Relaxed surfaces of WBe2 (P63/mmc)

Miller indices refer to the conventional cell with roughly a = 4.4 Å, c = 7.3 Å. A slab's termination, or an adsorbate's site, needn't be the most stable one. Unless it was free, the lattice is the bulk crystal's, which may come from another functional.

A (0001) slab (16 Be and 8 W atoms), relaxed in r2SCAN with the first 8 atoms held:
24
Lattice="4.4409 0 0 -2.2205 3.846 0 0 0 27.9779" pbc="T T F"
W 2.22 1.282 12.388
Be 0 0 12.847
W 0 2.564 13.305
Be 1.134 0.655 14.672
Be 3.307 0.655 14.672
Be 2.22 2.537 14.672
W 0 2.564 16.039
Be 0 0 16.498
Be 1.083 0.626 7.538
Be 3.357 0.626 7.538
Be 2.22 2.595 7.538
W 0 2.564 8.712
Be 0 0 9.258
W 2.22 1.282 9.634
Be 0 1.322 11.021
Be -1.076 3.185 11.021
Be 1.076 3.185 11.021
W 2.22 1.282 16.954
Be 0 1.326 18.332
Be -1.072 3.183 18.332
Be 1.072 3.183 18.332
W 2.22 1.282 19.654
Be 0 0 20.18
W 0 2.564 20.508

A (10-10) slab (24 Be and 12 W atoms), relaxed in r2SCAN with the first 12 atoms held:
36
Lattice="4.4409 0 0 0 7.3024 0 0 0 25.6232" pbc="T T F"
Be 2.22 0 11.216
Be 2.22 3.651 11.216
Be 1.086 5.477 11.871
Be 3.354 5.477 11.871
W 0 0.459 12.498
Be 2.22 1.826 12.525
W 0 3.193 12.498
W 2.22 4.11 13.78
Be 0 5.477 13.753
W 2.22 6.844 13.78
Be 1.134 1.826 14.407
Be 3.307 1.826 14.407
Be 0 3.672 7.552
Be 0 7.282 7.552
Be 1.149 5.477 8.002
Be 3.292 5.477 8.002
Be 0 1.826 8.633
W 2.22 0.442 8.697
W 2.22 3.21 8.697
W 0 4.097 9.937
Be 2.22 5.477 9.871
W 0 6.857 9.937
Be 1.1 1.826 10.564
Be 3.34 1.826 10.564
Be 0 0.002 15.065
Be 0 3.65 15.065
Be 1.113 5.477 15.725
Be 3.328 5.477 15.725
Be 0 1.826 16.314
W 2.22 0.436 16.384
W 2.22 3.215 16.384
W 0 4.098 17.563
Be 2.22 5.477 17.607
W 0 6.856 17.563
Be 1.061 1.826 18.126
Be 3.38 1.826 18.126

A (10-11) slab (24 Be and 12 W atoms), relaxed in r2SCAN with the first 12 atoms held:
36
Lattice="4.4409 0 0 2.2205 8.2533 0 0 0 24.3815" pbc="T T F"
W 4.441 0.435 10.773
Be 1.086 2.749 11.282
Be 3.354 2.749 11.282
Be 2.22 4.669 11.554
Be 3.354 6.589 11.825
Be 5.527 6.589 11.825
W 2.22 0.649 12.335
Be 4.441 1.872 12.947
W 4.441 4.477 12.902
Be 2.22 7.9 13.255
W 2.22 3.068 13.609
Be 2.22 5.674 13.563
W 2.221 2.275 7.53
Be 3.295 4.498 7.995
Be 5.587 4.498 7.995
Be 4.441 6.489 8.285
Be 1.106 0.186 8.448
Be 3.335 0.186 8.448
W 4.441 2.427 8.909
W 2.221 6.28 9.45
Be 2.22 3.674 9.592
Be 2.22 1.471 9.887
W 4.441 4.89 10.219
Be 4.441 7.489 10.176
W 4.441 6.897 14.191
Be 1.129 0.942 14.692
Be 3.312 0.942 14.692
Be 4.441 2.86 14.913
Be 3.323 4.784 15.228
Be 5.559 4.784 15.228
W 2.22 7.107 15.725
W 2.22 2.641 16.236
Be 2.22 0.07 16.419
Be 4.441 6.118 16.49
W 4.441 1.297 16.871
Be 4.441 3.703 16.88

A (11-20) slab (40 Be and 20 W atoms), relaxed in r2SCAN:
60
Lattice="7.3024 0 0 0 7.6919 0 0 0 25.7948" pbc="T T F"
Be 5.477 0.581 7.473
Be 1.826 7.111 7.473
Be 5.477 2.536 8.405
Be 1.826 5.156 8.405
W 0.43 1.243 8.513
W 3.221 1.243 8.513
Be 0 3.846 8.533
Be 3.651 3.846 8.533
W 4.081 6.449 8.513
W 6.873 6.449 8.513
Be 1.826 3.184 9.541
Be 5.477 4.508 9.541
Be 5.477 0.653 9.579
Be 1.826 7.039 9.579
Be 0 0 10.684
Be 3.651 0 10.684
Be 1.826 1.305 10.662
W 4.111 2.56 10.666
W 6.843 2.56 10.666
W 0.46 5.132 10.666
W 3.191 5.132 10.666
Be 5.477 6.387 10.662
Be 5.477 0.658 11.826
Be 1.826 3.192 11.759
Be 5.477 4.5 11.759
Be 1.826 7.034 11.826
W 0.462 1.282 12.897
W 3.189 1.282 12.897
Be 5.477 2.541 12.897
Be 0 3.846 12.897
Be 3.651 3.846 12.897
Be 1.826 5.151 12.897
W 4.113 6.41 12.897
W 6.84 6.41 12.897
Be 5.477 0.658 13.969
Be 1.826 3.192 14.036
Be 5.477 4.5 14.036
Be 1.826 7.034 13.969
Be 0 0 15.111
Be 3.651 0 15.111
Be 1.826 1.305 15.133
W 4.111 2.56 15.129
W 6.843 2.56 15.129
W 0.46 5.132 15.129
W 3.191 5.132 15.129
Be 5.477 6.387 15.133
Be 5.477 0.653 16.216
Be 1.826 7.039 16.216
Be 1.826 3.184 16.254
Be 5.477 4.508 16.254
W 0.43 1.243 17.282
W 3.221 1.243 17.282
Be 0 3.846 17.262
Be 3.651 3.846 17.262
W 4.081 6.449 17.282
W 6.873 6.449 17.282
Be 5.477 2.536 17.39
Be 1.826 5.156 17.39
Be 5.477 0.581 18.322
Be 1.826 7.111 18.322

A (20-21) slab (48 Be and 24 W atoms), relaxed in r2SCAN with the first 26 atoms held:
72
Lattice="4.4409 0 0 2.2205 15.1028 0 0 0 25.4708" pbc="T T F"
W 4.441 5.965 10.662
Be 2.22 2.551 11.089
W 2.22 14.24 11.516
W 4.441 10.383 11.826
Be 2.22 0.453 11.891
Be 3.354 8.014 11.851
Be 5.527 8.014 11.851
Be 2.22 6.082 12.019
Be 2.22 11.712 12.147
W 4.441 1.782 12.212
Be 1.086 4.15 12.187
Be 3.354 4.15 12.187
W 4.441 13.027 12.522
Be 2.22 9.613 12.949
W 4.441 6.199 13.375
W 2.22 2.342 13.685
Be 3.354 15.076 13.71
Be 5.527 15.076 13.71
Be 2.22 7.514 13.75
Be 2.22 13.144 13.879
Be 4.441 3.671 14.007
Be 3.354 11.212 14.047
Be 5.527 11.212 14.047
W 4.441 8.843 14.072
W 2.22 4.986 14.382
Be 4.441 1.572 14.808
Be 4.441 3.487 7.566
W 2.22 0.147 7.91
Be 4.441 1.399 8.126
Be 3.304 8.958 8.23
Be 5.579 8.958 8.23
W 2.221 11.435 8.231
Be 4.441 7.091 8.423
Be 4.441 12.75 8.375
W 2.221 2.743 8.545
Be 1.138 5.131 8.494
Be 3.304 5.132 8.494
W 2.221 14.022 8.834
Be 4.441 10.665 9.166
W 2.221 7.169 9.629
Be 1.104 0.958 9.99
Be 3.337 0.958 9.99
W 4.441 3.306 9.974
Be 4.441 8.503 10.037
Be 4.441 14.172 10.161
Be 2.221 4.661 10.277
W 2.22 9.876 10.292
Be 3.31 12.205 10.339
Be 5.572 12.205 10.339
W 4.441 13.272 15.259
Be 1.132 7.025 15.555
Be 3.309 7.025 15.555
W 2.221 9.35 15.604
Be 2.221 14.571 15.578
Be 4.441 5.062 15.732
Be 1.111 3.165 15.903
Be 3.33 3.165 15.903
Be 4.441 10.705 15.851
W 2.22 0.83 15.953
W 2.22 12.055 16.284
Be 4.441 8.563 16.728
W 2.22 5.209 17.067
W 4.441 1.402 17.316
Be 3.287 14.117 17.331
Be 5.595 14.117 17.331
Be 4.441 6.495 17.521
Be 4.441 12.11 17.453
Be 2.221 2.718 17.728
W 2.22 7.785 17.67
Be 3.302 10.256 17.665
Be 5.58 10.256 17.665
W 4.441 4.008 17.986

A (20-21) slab (96 Be and 48 W atoms), relaxed in r2SCAN:
144
Lattice="8.8819 0 0 2.2205 15.1028 0 0 0 25.8975" pbc="T T F"
Be 8.883 3.465 7.543
W 2.218 0.121 7.932
W 6.662 0.119 7.932
Be 8.882 1.368 8.135
Be 4.44 1.405 8.182
Be 3.303 8.971 8.238
Be 5.58 8.974 8.235
Be 7.74 8.979 8.228
Be 10.022 8.976 8.233
W 2.217 11.445 8.249
W 6.663 11.438 8.252
Be 4.441 7.119 8.431
Be 8.882 7.097 8.412
Be 4.442 12.739 8.4
Be 8.88 12.741 8.402
Be 1.148 5.098 8.474
Be 7.735 5.098 8.474
W 2.173 2.722 8.571
W 6.708 2.719 8.568
Be 3.291 5.112 8.566
Be 5.589 5.111 8.566
W 2.222 14.01 8.856
W 6.661 14.022 8.854
Be 4.44 10.663 9.182
Be 8.881 10.665 9.183
W 2.219 7.168 9.597
W 6.662 7.167 9.598
W 4.441 3.312 9.922
Be 1.108 0.95 10.01
Be 7.775 0.949 10.009
Be 3.337 0.954 10.01
Be 5.544 0.953 10.009
W 8.882 3.273 9.973
Be 4.441 8.524 10.037
Be 8.881 8.514 10.028
Be 4.442 14.165 10.189
Be 8.881 14.165 10.19
Be 2.212 4.651 10.287
Be 6.671 4.65 10.283
W 2.219 9.877 10.303
W 6.662 9.877 10.304
Be 3.308 12.201 10.363
Be 5.575 12.203 10.363
Be 7.75 12.203 10.365
Be 10.013 12.201 10.365
W 4.442 5.948 10.629
W 8.882 5.947 10.626
Be 2.228 2.552 11.099
Be 6.653 2.552 11.093
W 2.222 14.241 11.548
W 6.659 14.238 11.547
Be 3.346 8.01 11.82
Be 5.536 8.01 11.82
Be 7.788 8.009 11.818
Be 9.976 8.009 11.817
Be 2.223 0.448 11.93
Be 6.658 0.447 11.924
W 4.441 10.383 11.861
W 8.883 10.379 11.857
Be 2.218 6.097 11.983
Be 6.664 6.097 11.982
W 4.441 1.768 12.222
W 8.882 1.766 12.243
Be 1.087 4.157 12.17
Be 3.358 4.15 12.156
Be 5.522 4.151 12.156
Be 7.798 4.158 12.169
Be 2.22 11.714 12.181
Be 6.661 11.713 12.181
W 4.441 13.025 12.532
W 8.882 13.022 12.534
Be 2.22 9.613 12.948
Be 6.661 9.614 12.949
W 4.441 6.202 13.366
W 8.881 6.204 13.364
W 2.221 2.356 13.675
W 6.661 2.357 13.655
Be 2.22 7.513 13.717
Be 6.662 7.512 13.717
Be 3.36 15.075 13.742
Be 5.524 15.076 13.742
Be 7.795 15.069 13.728
Be 9.966 15.068 13.728
Be 2.218 13.129 13.915
Be 6.663 13.129 13.914
Be 4.438 3.676 13.968
Be 8.885 3.677 13.973
W 4.441 8.843 14.036
W 8.881 8.847 14.041
Be 3.346 11.216 14.077
Be 5.536 11.217 14.077
Be 7.787 11.217 14.08
Be 9.976 11.217 14.08
W 6.66 4.985 14.35
W 2.222 4.988 14.351
Be 4.433 1.572 14.798
Be 8.89 1.572 14.804
W 4.44 13.279 15.269
W 8.882 13.279 15.272
Be 1.132 7.023 15.532
Be 3.307 7.024 15.535
Be 5.574 7.026 15.534
Be 7.75 7.025 15.533
W 2.22 9.349 15.593
W 6.663 9.349 15.595
Be 2.211 14.576 15.614
Be 6.67 14.576 15.611
Be 4.439 5.061 15.709
Be 8.883 5.061 15.707
W 6.662 0.851 15.924
Be 1.117 3.171 15.889
Be 3.325 3.17 15.888
Be 5.554 3.174 15.887
Be 7.769 3.174 15.889
Be 4.441 10.702 15.86
Be 8.883 10.713 15.869
W 2.221 0.811 15.976
W 2.219 12.06 16.3
W 6.663 12.059 16.3
Be 4.441 8.563 16.716
Be 8.883 8.561 16.715
W 2.221 5.205 17.044
W 6.66 5.216 17.042
W 4.488 1.401 17.327
W 8.835 1.405 17.329
Be 3.293 14.115 17.331
Be 5.59 14.115 17.331
Be 7.734 14.128 17.424
Be 10.029 14.129 17.423
Be 4.44 6.488 17.497
Be 8.884 6.485 17.496
Be 4.44 12.107 17.467
Be 8.882 12.129 17.485
W 2.219 7.788 17.646
W 6.665 7.782 17.649
Be 2.221 2.718 17.716
Be 10.024 10.248 17.669
Be 3.302 10.253 17.663
Be 5.578 10.255 17.659
Be 7.742 10.251 17.664
Be 6.661 2.756 17.762
W 4.443 4.002 17.965
W 8.881 4.004 17.966
Be 6.661 0.659 18.355
